Relaxed structures: amorphous SiO2/HfO2 with an oxide layer of 50% Al and 50% Th

Each slab has the added oxide between SiO2 below and HfO2 above. Learned potentials melted, quenched and relaxed it. DFT then relaxed only its middle, for up to 12 steps.

A slab (Al4Hf24O110Si24Th4), relaxed in r2SCAN:
166
Lattice="10.5 0 0 0 10.5 0 0 0 29" pbc="T T F"
O 10.183 8.895 5.138
O 0.717 1.18 5.362
O 9.416 6.224 5.41
O 10.373 3.712 5.487
O 7.665 4.291 5.759
Si 0.645 10.102 5.833
O 4.187 0.811 5.856
O 5.076 3.48 5.901
Si 9.2 7.764 5.904
O 2.51 2.918 6.038
O 7.568 8.087 5.958
O 2.205 9.547 5.989
Si 9.216 4.729 6.063
Si 0.905 2.618 6.164
O 4.89 8.663 6.311
Si 3.995 2.358 6.43
Si 6.223 4.49 6.507
O 5.842 6.102 6.469
Si 3.746 9.859 6.53
Si 6.169 7.696 6.767
O 10.27 10.38 7.167
O 9.73 7.758 7.439
O 9.373 4.705 7.693
O 0.59 2.769 7.784
O 6.368 3.982 8.035
O 4.166 2.169 8.05
O 3.679 10.112 8.15
Si 9.988 9.17 8.181
O 6.127 0.39 8.332
O 6.428 7.874 8.39
Si 10.389 3.931 8.706
Si 4.596 0.791 8.813
O 0.977 9.071 8.801
O 8.571 9.499 8.858
Si 7.353 10.461 9.4
O 0.846 4.997 9.517
Si 5.942 4.114 9.606
O 5.447 5.635 9.692
Si 6.181 7.058 9.751
O 9.697 3.17 9.905
O 7.955 1.332 9.987
O 7.663 6.918 10.329
O 4.655 0.861 10.395
O 4.74 3.325 10.395
Si 1.186 8.717 10.384
O 7.237 3.789 10.536
O 1.774 7.212 10.578
Si 8.414 2.687 10.696
O 5.123 7.855 10.706
O 6.841 9.746 10.789
Si 1.101 5.779 10.933
O 2.28 9.806 10.891
O 10.211 8.759 11.075
Si 4.585 2.119 11.479
Si 5.771 8.937 11.728
Hf 8.719 7.636 11.812
O 2.051 4.962 11.95
O 10.258 6.052 11.851
O 3.234 1.523 12.222
O 8.955 2.55 12.22
Si 3.05 10.376 12.183
O 4.528 9.7 12.441
O 5.828 2.077 12.519
O 7.997 5.703 12.699
O 6.735 8.104 12.732
O 4.316 4.241 12.951
Si 2.806 4.629 13.352
O 2.039 9.901 13.378
Th 5.995 5.665 13.565
O 9.373 7.781 13.729
Si 9.114 2.147 13.776
Hf 9.563 5.609 13.892
Si 6.245 2.188 14.099
O 7.705 1.469 14.18
O 1.916 3.577 14.199
O 10.317 1.257 14.323
O 2.98 5.897 14.408
O 9.431 3.61 14.611
O 6.51 3.704 14.665
Si 2.219 9.746 14.953
O 5.224 1.441 15.075
O 0.399 6.571 15.235
O 8.08 5.906 15.29
Al 10.063 8.166 15.27
O 3.596 9.006 15.273
O 5.621 6.846 15.363
O 2.433 0.696 15.646
Al 1.936 5.936 15.835
O 0.954 9.137 15.811
Th 0.998 2.441 15.875
Al 4.312 7.71 16.129
O 8.626 8.827 16.169
O 1.281 4.593 16.738
Hf 7.31 7.236 16.691
Th 4.371 0.756 16.935
O 8.254 1.768 16.913
Th 8.159 3.952 16.898
O 2.992 6.861 17.002
O 5.58 8.548 17.051
O 6.514 5.524 17.503
Hf 8.65 10.383 17.542
O 0.083 0.742 17.649
O 9.181 6.315 17.59
O 2.644 2.126 17.798
O 6.668 0.074 18.066
O 10.132 3.327 18.129
O 3.4 9.535 18.174
Hf 1.366 9.676 18.29
O 5.042 2.294 18.524
Al 1.09 4.308 18.524
O 2.898 4.709 18.628
O 9.824 8.995 18.57
O 7.306 7.784 18.832
Hf 5.621 8.925 19.015
O 7.309 3.529 19.053
Hf 2.895 6.635 19.126
O 1.408 7.948 19.238
Hf 9.811 7.057 19.294
O 4.803 7.139 19.435
Hf 6.698 1.665 19.469
Hf 10.443 1.78 19.493
Hf 3.447 3.055 19.546
Hf 6.526 5.618 19.457
O 0.89 5.676 19.638
O 8.577 0.763 19.693
O 1.268 0.282 19.929
O 1.411 3.091 19.923
O 5.162 0.136 20.028
O 8.443 5.669 20.048
O 4.894 4.588 20.085
O 3.126 1.531 21.583
O 6.625 1.529 21.584
O 10.132 1.533 21.585
O 3.124 6.781 21.582
O 6.629 6.777 21.58
O 10.136 6.783 21.583
O 3.123 4.253 21.78
O 6.625 4.251 21.777
O 10.126 4.254 21.776
O 3.127 9.504 21.783
O 6.626 9.501 21.777
O 10.128 9.504 21.782
Hf 1.377 0.119 22.07
Hf 4.875 0.117 22.068
Hf 8.375 0.116 22.069
Hf 1.375 5.37 22.066
Hf 4.873 5.366 22.062
Hf 8.374 5.366 22.064
Hf 3.122 2.781 23.169
Hf 6.623 2.779 23.168
Hf 10.126 2.783 23.169
Hf 3.126 8.03 23.169
Hf 6.626 8.027 23.166
Hf 10.129 8.032 23.171
O 1.376 1.489 23.542
O 4.874 1.484 23.542
O 8.372 1.484 23.54
O 1.376 6.737 23.542
O 4.877 6.732 23.535
O 8.377 6.734 23.535
O 1.372 3.931 23.595
O 4.874 3.925 23.59
O 8.374 3.927 23.591
O 1.378 9.179 23.599
O 4.878 9.174 23.593
O 8.374 9.176 23.594

A slab (Al4Hf24O110Si24Th4), relaxed in r2SCAN:
166
Lattice="10.5 0 0 0 10.5 0 0 0 29" pbc="T T F"
O 1.71 0.561 5.265
O 2.025 3.406 5.393
O 9.518 6.581 5.645
O 8.828 3.955 5.704
O 2.77 6.049 5.655
O 10.242 9.147 5.739
O 4.935 7.755 5.768
O 2.35 8.626 5.773
Si 1.447 2 5.986
O 10.325 1.927 6.109
Si 1.227 9.735 6.109
O 7.623 1.511 6.214
Si 3.375 7.465 6.223
O 7.717 8.217 6.32
Si 2.111 4.739 6.369
Si 9.323 7.994 6.427
Si 8.882 2.516 6.481
Si 9.522 5.212 6.488
Si 6.15 8.318 6.74
O 5.924 9.937 6.832
O 0.576 4.932 6.867
Si 6.875 0.625 7.38
O 2.175 1.933 7.444
O 3.033 4.495 7.665
O 1.116 10.161 7.698
O 3.365 7.484 7.849
O 8.635 5.38 7.855
O 9.944 7.774 7.934
O 8.842 2.826 8.079
O 5.944 7.46 8.12
O 8.086 10.448 8.225
O 5.98 1.523 8.372
Si 1.67 0.915 8.596
Si 8.258 4.146 8.831
Si 4.543 7.228 8.938
O 0.174 1.325 9.136
O 6.67 3.954 9.054
Si 3.48 4.466 9.196
Si 9.242 0.539 9.267
O 4.481 5.697 9.447
Si 9.681 8.001 9.522
Si 5.855 2.648 9.574
O 4.278 3.11 9.602
O 2.623 0.465 9.797
O 9.542 9.566 9.835
O 8.375 7.154 10.015
O 9.034 4.188 10.245
O 2.187 4.576 10.154
O 4.429 8.096 10.301
O 8.426 1.36 10.353
O 0.258 7.793 10.765
O 6.282 2.457 11.132
Si 2.622 0.992 11.337
O 1.669 2.304 11.352
Si 1.819 3.912 11.586
Si 7.955 7.032 11.594
O 6.373 7.078 11.729
O 4.171 1.207 11.771
Si 9.325 4.353 11.816
Si 4.893 7.759 11.85
O 0.414 4.527 12.08
Si 10.264 8.726 12.064
O 8.573 5.705 12.279
O 8.661 8.307 12.348
O 10.099 10.323 12.257
Th 8.18 0.876 12.409
O 2.159 0.088 12.596
O 2.989 4.052 12.677
O 3.94 6.758 12.665
O 5.036 9.128 12.671
O 8.89 3.122 12.825
Th 5.003 3.17 12.961
Al 4.528 0.153 13.223
O 0.761 8.204 13.217
O 6.15 0.856 13.719
O 6.337 4.679 13.726
Al 1.974 1.033 14.111
Al 3.487 6.839 14.334
O 3.687 1.187 14.401
O 1.189 2.529 14.623
Si 1.302 8.761 14.612
O 8.639 1.015 14.733
O 2.857 8.42 14.822
O 2.188 5.854 15.013
O 1.116 10.339 15.084
O 4.303 3.853 15.213
Th 9.341 3.158 15.259
O 4.956 6.682 15.402
O 6.96 2.811 15.618
Hf 6.028 4.792 15.619
Hf 6.841 0.86 15.721
Hf 2.342 3.837 15.692
O 0.319 8.121 15.741
O 8.093 5.013 16.08
O 0.384 4.544 16.18
O 5.564 9.67 16.2
Al 5.377 7.928 16.537
Hf 0.945 6.434 16.66
O 8.141 0.016 17.149
O 2.571 2.78 17.332
O 10.028 1.974 17.445
Th 0.418 10.248 17.392
O 2.568 5.654 17.532
O 6.619 7 17.489
O 5.844 1.448 17.617
O 6.066 4.33 17.836
O 2.675 0.213 17.92
O 9.729 6.207 17.868
Hf 7.872 5.354 18.02
Hf 4.628 10.31 18.023
O 4.473 8.283 18.07
O 0.923 8.216 18.182
Si 7.906 10.27 18.727
O 9.2 9.32 19.038
Hf 2.621 2 19.136
Hf 5.982 2.781 19.13
O 6.491 9.508 19.058
O 8.169 3.689 19.165
Hf 9.94 2.638 19.328
Hf 2.74 5.13 19.369
Hf 5.938 7.524 19.363
Hf 10.015 7.468 19.376
O 4.082 3.534 19.459
O 1.209 3.612 19.463
O 0.789 1.033 19.693
O 4.464 1.016 19.742
O 7.989 1.102 19.683
O 7.866 6.609 19.755
O 1.038 6.234 19.92
O 4.464 6.24 19.86
O 2.693 2.343 21.476
O 9.687 2.347 21.47
O 6.194 2.35 21.482
O 2.702 7.592 21.472
O 6.208 7.598 21.476
O 9.692 7.593 21.467
O 2.698 5.064 21.672
O 6.197 5.071 21.678
O 9.697 5.065 21.668
O 2.7 10.316 21.664
O 6.198 10.32 21.671
O 9.695 10.319 21.66
Hf 0.946 0.932 21.949
Hf 4.448 0.935 21.962
Hf 7.946 0.939 21.956
Hf 0.947 6.178 21.953
Hf 4.448 6.183 21.961
Hf 7.95 6.186 21.957
Hf 2.694 3.593 23.064
Hf 6.195 3.6 23.068
Hf 9.694 3.595 23.06
Hf 2.7 8.846 23.054
Hf 6.203 8.848 23.06
Hf 9.698 8.847 23.05
O 0.939 2.298 23.425
O 4.441 2.301 23.438
O 7.947 2.305 23.434
O 0.948 7.55 23.42
O 4.453 7.551 23.43
O 7.958 7.554 23.433
O 0.945 4.741 23.488
O 4.442 4.744 23.492
O 7.947 4.749 23.489
O 0.949 9.992 23.475
O 4.448 9.992 23.484
O 7.951 9.998 23.482

A slab (Al4Hf24O110Si24Th4), relaxed in r2SCAN:
166
Lattice="10.5 0 0 0 10.5 0 0 0 29" pbc="T T F"
O 8.546 9.016 5.089
O 9.991 1.163 5.286
O 8.214 6.169 5.319
O 1.482 3.083 5.715
O 9.409 3.753 5.732
Si 9.007 10.452 5.841
O 6.736 4.058 5.915
Si 7.879 7.685 5.853
O 2.165 5.665 5.998
O 6.249 7.796 6.008
O 7.59 0.715 6.058
Si 10.462 2.546 6.075
Si 8.198 4.75 6.162
O 4.088 3.887 6.335
O 3.49 7.952 6.302
Si 2.477 4.132 6.483
O 5.176 10.099 6.524
Si 4.969 8.501 6.746
Si 2.273 7.023 6.896
O 0.841 7.789 6.946
Si 5.566 3.624 6.964
Si 6.334 0.602 7.076
O 9.816 9.944 7.166
O 5.664 2.043 7.276
O 8.616 7.689 7.291
O 10.492 2.224 7.658
Si 10.016 8.405 7.667
O 8.33 4.993 7.779
O 2.137 4.033 8.068
O 4.992 8.235 8.335
O 6.987 0.029 8.441
O 5.89 4.426 8.363
O 2.608 6.528 8.421
Si 7.31 4.896 9.043
Si 10.412 1.669 9.146
Si 2.46 5.132 9.222
O 10.188 8.08 9.218
O 0.82 0.364 9.361
O 2.478 8.952 9.441
O 8.885 1.381 9.499
Si 4.106 8.847 9.558
O 4.545 10.407 9.832
Si 7.705 0.367 9.857
O 7.163 6.324 9.856
O 7.868 3.845 10.145
O 0.428 2.754 10.191
O 3.627 4.567 10.201
O 1.149 5.295 10.161
O 8.354 9.494 10.415
Si 1.576 9.906 10.413
Si 9.62 8.546 10.641
O 4.358 7.95 10.88
O 6.851 0.992 11.081
Si 0.754 4.022 11.083
Si 4.106 0.557 11.282
O 4.136 2.17 11.291
O 0.432 9.174 11.341
Si 7.48 6.731 11.406
O 2.522 0.178 11.458
O 9.045 7.307 11.545
Si 3.599 3.695 11.615
Si 8.35 4.014 11.693
O 9.895 4.53 11.794
O 1.996 3.662 12.044
O 6.59 7.873 12.104
O 7.531 5.33 12.236
Si 5.033 8.425 12.281
O 4.913 10.077 12.344
O 8.255 2.645 12.518
Si 7.128 1.416 12.665
O 4.395 4.393 12.796
O 5.918 2.092 13.422
O 7.766 0.165 13.486
O 4.479 7.791 13.61
Th 10.262 6.417 13.959
O 1.458 7.546 14.268
O 10.34 4.369 14.351
Th 5.48 3.893 14.739
Al 7.459 9.488 14.682
O 7.531 4.825 14.83
O 8.573 8.165 14.882
Th 3.339 7.646 15.517
O 3.423 2.571 15.747
O 3.188 9.823 15.768
Th 8.953 3.673 15.893
O 5.07 5.921 16.002
O 6.389 9.494 15.992
Al 2.104 3.7 16.134
O 1.958 5.477 16.061
O 6.746 2.605 16.17
O 0.702 2.651 16.297
O 9.738 6.127 16.308
Al 3.369 0.896 16.432
Al 8.703 7.526 16.512
O 4.753 0.822 17.633
O 9.701 8.402 17.635
O 7.365 7.461 17.688
O 4.7 7.838 17.746
O 2.176 0.759 17.873
O 4.873 4.101 17.89
O 7.436 4.399 17.9
Hf 0.905 5.832 17.918
Hf 5.815 5.96 17.852
O 1.9 7.77 17.851
O 10.092 0.703 17.985
O 2.154 3.996 17.984
O 10.113 4.146 18.009
Hf 6.006 9.568 17.956
O 7.287 0.712 18.074
Hf 6.157 2.503 18.116
Hf 0.719 2.394 18.36
Hf 0.687 9.54 18.356
O 9.855 6.191 19.321
Hf 3.389 7.753 19.383
Hf 8.671 0.731 19.505
Hf 3.495 0.751 19.501
Hf 3.533 4.181 19.471
Hf 8.666 4.38 19.493
O 4.541 6.016 19.491
Hf 8.582 7.762 19.472
O 4.551 9.53 19.544
O 4.611 2.406 19.689
O 9.755 2.479 19.773
O 2.035 5.934 19.756
O 7.234 9.364 19.778
O 7.288 2.583 19.867
O 7.334 6.042 19.947
O 2.038 9.481 19.899
O 9.852 9.47 19.874
O 2.055 2.41 19.951
O 3.173 0.727 21.564
O 8.425 0.729 21.573
O 3.172 4.231 21.566
O 8.422 4.232 21.573
O 3.174 7.729 21.565
O 8.425 7.728 21.572
O 0.646 0.734 21.764
O 5.898 0.736 21.764
O 0.644 4.234 21.761
O 5.897 4.235 21.764
O 0.647 7.733 21.763
O 5.898 7.735 21.766
Hf 1.76 2.485 22.049
Hf 1.761 5.984 22.049
Hf 1.762 9.483 22.05
Hf 7.012 2.485 22.056
Hf 7.012 5.984 22.058
Hf 7.013 9.485 22.057
Hf 4.425 0.733 23.15
Hf 9.677 0.733 23.156
Hf 4.425 4.233 23.15
Hf 9.677 4.233 23.155
Hf 4.425 7.734 23.151
Hf 9.677 7.733 23.155
O 3.13 2.482 23.52
O 8.382 2.485 23.529
O 3.132 5.985 23.521
O 8.383 5.985 23.531
O 3.132 9.481 23.522
O 8.383 9.481 23.53
O 0.323 2.485 23.577
O 5.571 2.484 23.578
O 0.325 5.983 23.576
O 5.572 5.983 23.578
O 0.324 9.485 23.576
O 5.572 9.486 23.577

A slab (Al4Hf24O110Si24Th4), relaxed in r2SCAN:
166
Lattice="10.5 0 0 0 10.5 0 0 0 29" pbc="T T F"
O 1.194 2.421 5.029
O 9.444 0.815 5.388
O 1.853 4.984 5.411
O 3.773 2.955 5.454
O 1.628 7.661 5.507
Si 2.246 3.444 5.747
O 3.962 6.274 5.733
O 5.391 8.342 5.663
O 7.312 9.922 5.688
O 5.031 0.62 5.803
O 1.341 10.381 5.808
Si 0.433 1.247 5.851
O 9.752 8.802 5.977
Si 2.404 6.354 6.102
O 6.418 5.698 6.234
Si 0.856 8.887 6.245
Si 8.786 10.09 6.24
Si 5.823 9.786 6.276
Si 4.861 2.137 6.361
O 6.269 3.005 6.373
Si 5.295 6.881 6.376
Si 6.443 4.4 7.226
O 2.088 3.343 7.345
O 0.125 1.775 7.354
O 2.34 6.485 7.731
O 1.108 8.76 7.843
O 4.353 1.982 7.912
O 5.719 9.681 7.905
O 8.699 10.322 7.856
O 5.27 7.155 7.978
O 5.158 4.375 8.222
Si 0.986 2.712 8.334
O 7.704 4.504 8.257
Si 1.553 7.498 8.744
Si 5.941 8.342 8.834
Si 4.419 3.172 9.035
O 0.121 3.906 8.981
O 0.206 6.683 9.084
Si 8.184 10.333 9.36
O 7.104 1.004 9.568
O 3.104 3.929 9.628
O 7.406 8.893 9.606
O 1.101 1.731 9.678
Si 7.605 5.087 9.798
Si 0.057 5.259 9.844
O 6.934 6.533 9.886
O 2.39 7.929 10.025
O 5.005 8.139 10.151
O 5.072 2.458 10.307
O 9.474 0.049 10.392
O 9.093 5.419 10.487
Si 10.368 1.446 10.741
Si 6.057 1.275 10.795
O 9.325 2.625 10.885
O 1.218 5.212 10.941
Si 3.704 7.607 10.902
O 7.026 4.18 10.981
Si 2.724 4.65 11.04
O 5.238 10.429 11.126
O 3.69 5.998 11.296
Al 7.967 3.028 11.895
Th 7.622 7.353 11.976
O 6.92 1.653 12.082
O 2.982 0.586 12.184
O 0.511 1.232 12.243
O 2.807 3.584 12.205
O 3.724 8.512 12.254
Si 4.209 10.116 12.361
Al 2.192 2.005 12.72
O 9.797 7.64 12.98
O 6.036 6.703 13.101
O 7.605 9.244 13.332
O 8.429 3.325 13.545
O 1.874 6.614 13.468
Th 9.729 10.163 13.691
O 4.962 10.286 13.751
Si 0.506 7.2 14.043
Th 4.016 6.25 14.09
O 2.32 2.304 14.399
Al 6.527 10.217 14.391
O 7.863 0.911 14.63
O 0.763 8.719 14.709
Si 7.822 2.558 14.803
O 6.298 2.896 15.16
O 0.287 0.706 15.258
O 0.02 6.288 15.284
O 4.373 4.822 15.66
O 4.012 7.741 15.651
Hf 1.879 1.727 16.126
O 8.732 2.817 16.105
O 6.062 9.932 16.089
O 2.718 10.307 16.258
O 9.182 9.537 16.488
O 8.118 6.616 16.554
Hf 0.666 9.578 16.639
Hf 5.225 3.428 16.693
Hf 4.273 9.224 16.834
O 3.301 2.787 17.172
O 0.635 3.066 17.194
Hf 10.046 6.267 17.181
Si 9.508 3.123 17.472
O 1.383 5.49 17.842
Th 7.638 10.445 17.796
O 0.945 0.586 17.923
O 6.056 1.754 17.939
O 0.759 7.97 17.903
O 9.166 4.608 17.975
O 6.009 4.773 18.03
Hf 7.247 6.472 18.214
O 6.34 8.303 18.171
O 9.079 1.935 18.505
O 3.606 7.884 18.49
Hf 2.169 3.746 18.642
Al 2.279 6.729 18.787
O 4.369 10.232 18.776
O 8.991 7.04 19.035
O 3.331 5.336 19.311
O 9.179 9.966 19.442
Hf 0.075 1.056 19.689
Hf 5.158 1.402 19.72
O 3.855 2.929 19.667
Hf 5.109 8.517 19.766
Hf 5.113 4.616 19.895
Hf 10.353 8.311 19.865
O 1.102 2.823 20.056
O 6.048 6.544 20.154
O 6.354 10.128 20.247
O 6.337 3.038 20.326
O 1.292 6.904 20.25
O 1.119 9.936 20.32
O 5.138 1.3 21.915
O 10.388 1.301 21.913
O 5.137 4.803 21.914
O 10.387 4.803 21.912
O 5.137 8.3 21.912
O 10.387 8.303 21.912
O 2.416 1.294 22.11
O 7.665 1.295 22.11
O 2.416 4.792 22.109
O 7.666 4.793 22.111
O 2.415 8.294 22.109
O 7.665 8.294 22.109
Hf 1.303 3.044 22.397
Hf 6.553 3.045 22.399
Hf 1.303 6.544 22.395
Hf 6.553 6.544 22.398
Hf 1.302 10.044 22.398
Hf 6.552 10.043 22.397
Hf 3.888 1.293 23.499
Hf 9.139 1.294 23.499
Hf 3.888 4.793 23.498
Hf 9.139 4.794 23.497
Hf 3.889 8.292 23.497
Hf 9.139 8.294 23.498
O 2.743 3.042 23.924
O 5.183 3.048 23.87
O 7.993 3.044 23.926
O 10.434 3.049 23.868
O 2.743 6.542 23.922
O 5.184 6.548 23.871
O 7.994 6.544 23.923
O 10.434 6.549 23.868
O 2.743 10.043 23.924
O 5.184 10.045 23.87
O 7.993 10.044 23.922
O 10.434 10.049 23.871

A slab (Al4Hf24O110Si24Th4), relaxed in r2SCAN:
166
Lattice="10.5 0 0 0 10.5 0 0 0 29" pbc="T T F"
O 4.05 3.231 5.243
O 6.595 4.036 5.316
O 1.349 4.02 5.496
O 7.47 6.649 5.507
O 6.12 1.372 5.653
O 3.249 5.728 5.726
O 5.039 7.69 5.662
Si 5.555 2.891 5.828
O 9.084 4.483 5.915
O 6.96 9.418 5.863
Si 2.902 4.169 5.976
Si 7.578 5.099 6.08
Si 6.583 7.89 6.143
O 8.576 0.774 6.335
Si 0.034 3.964 6.48
Si 3.808 7.034 6.49
Si 7.029 0.372 6.589
O 2.605 8.134 6.6
O 0.534 10.145 6.832
O 0.008 2.388 6.868
Si 9.966 0.881 7.145
O 5.448 2.96 7.434
Si 1.488 8.949 7.486
O 2.979 3.756 7.567
O 6.995 5.216 7.616
O 0.316 5.029 7.672
O 6.71 7.757 7.767
O 4.504 6.445 7.864
O 0.514 7.755 8.042
O 6.599 0.377 8.214
Si 6.077 6.374 8.334
Si 4.164 3.02 8.391
O 2.411 9.719 8.572
O 9.461 0.794 8.674
Si 0.559 6.25 8.683
O 3.743 1.508 8.8
Si 7.924 0.473 9.297
O 9.546 6.227 9.345
Si 2.892 0.394 9.624
O 4.5 3.887 9.724
O 1.575 5.998 9.908
O 6.184 5.967 9.872
O 7.931 9.544 10.048
O 7.72 1.734 10.307
O 1.65 1.165 10.383
Si 4.944 5.171 10.592
O 3.738 10.147 10.745
O 8.435 4.265 10.779
Si 8.994 5.793 10.77
O 3.856 6.302 10.833
O 1.564 3.699 11.072
Si 8.507 2.714 11.33
O 8.269 7.151 11.342
Si 1.37 5.269 11.381
Si 7.475 8.669 11.358
Si 1.161 2.199 11.513
O 5.91 8.473 11.502
O 10.04 2.183 11.602
O 10.313 5.713 11.78
Th 3.677 8.249 11.831
O 5.484 4.646 12.032
O 1.389 8.507 12.009
O 8.269 9.297 12.618
O 7.81 2.695 12.786
O 2.145 5.593 12.755
O 1.866 1.895 12.999
Th 10.066 8.1 13.079
Si 5.939 5.451 13.34
O 7.543 5.555 13.485
O 5.119 6.823 13.632
O 2.694 7.725 14.19
O 3.124 10.399 14.203
Si 2.694 1.494 14.331
Al 1.7 6.066 14.367
Th 8.153 3.702 14.638
O 0.055 6.497 14.57
O 5.532 4.595 14.716
O 3.925 2.358 14.844
O 10.396 3.55 14.869
Si 2.293 9.164 14.881
O 0.749 9.562 14.88
O 9.079 8.563 15.477
O 9.521 1.194 15.647
O 1.67 1.614 15.682
Al 5.12 3.222 15.738
Si 0.181 2.311 15.808
O 2.558 5.483 15.821
Th 4.586 6.955 15.789
O 6.597 2.243 15.963
Al 8.206 7.16 15.958
O 6.605 8.033 16.047
Al 9.889 9.986 16.071
O 7.75 5.446 16.164
O 2.931 8.763 16.316
O 0.231 2.782 17.392
O 5.27 4.058 17.366
O 0.52 10.203 17.571
O 8.446 10.257 17.63
Hf 7.148 1.44 17.739
O 5.873 10.312 17.724
Hf 1.992 5.283 17.823
O 0.785 6.97 17.768
O 8.498 7.086 17.802
O 2.8 3.337 17.881
O 8.12 3.316 17.895
O 5.907 6.793 17.939
O 3.327 6.868 17.88
Hf 7.083 5.099 18.106
Hf 6.989 8.647 18.085
O 3.066 10.482 18.058
Hf 1.846 1.57 18.16
Hf 1.949 8.635 18.159
O 5.641 1.835 19.102
O 0.35 4.92 19.085
Hf 9.648 3.259 19.252
Hf 4.383 3.47 19.26
Hf 9.851 6.845 19.273
Hf 9.705 10.301 19.328
Hf 4.57 10.486 19.338
Hf 4.579 6.828 19.462
O 0.417 1.554 19.574
O 0.393 8.633 19.603
O 5.611 8.662 19.589
O 8.352 1.494 19.674
O 5.675 5.02 19.695
O 3.079 5.177 19.713
O 8.415 5.157 19.726
O 3.168 1.705 19.826
O 3.124 8.582 19.805
O 8.329 8.686 19.769
O 4.262 3.373 21.446
O 9.511 3.374 21.44
O 4.26 6.871 21.439
O 9.509 6.872 21.434
O 4.265 10.376 21.445
O 9.513 10.377 21.438
O 1.732 3.374 21.64
O 6.981 3.371 21.638
O 1.728 6.874 21.628
O 6.98 6.873 21.628
O 1.735 10.376 21.639
O 6.982 10.372 21.636
Hf 2.849 1.625 21.93
Hf 8.097 1.623 21.923
Hf 2.846 5.125 21.923
Hf 8.096 5.123 21.917
Hf 2.846 8.623 21.921
Hf 8.096 8.622 21.915
Hf 0.257 3.373 23.028
Hf 5.51 3.372 23.031
Hf 0.257 6.873 23.02
Hf 5.509 6.871 23.023
Hf 0.259 10.372 23.026
Hf 5.51 10.37 23.03
O 4.211 1.626 23.409
O 6.654 1.62 23.449
O 9.46 1.625 23.4
O 1.401 5.126 23.447
O 4.21 5.126 23.401
O 6.654 5.124 23.445
O 9.459 5.128 23.396
O 1.403 8.62 23.445
O 4.212 8.621 23.395
O 6.655 8.619 23.445
O 9.461 8.624 23.391
O 1.402 1.624 23.453
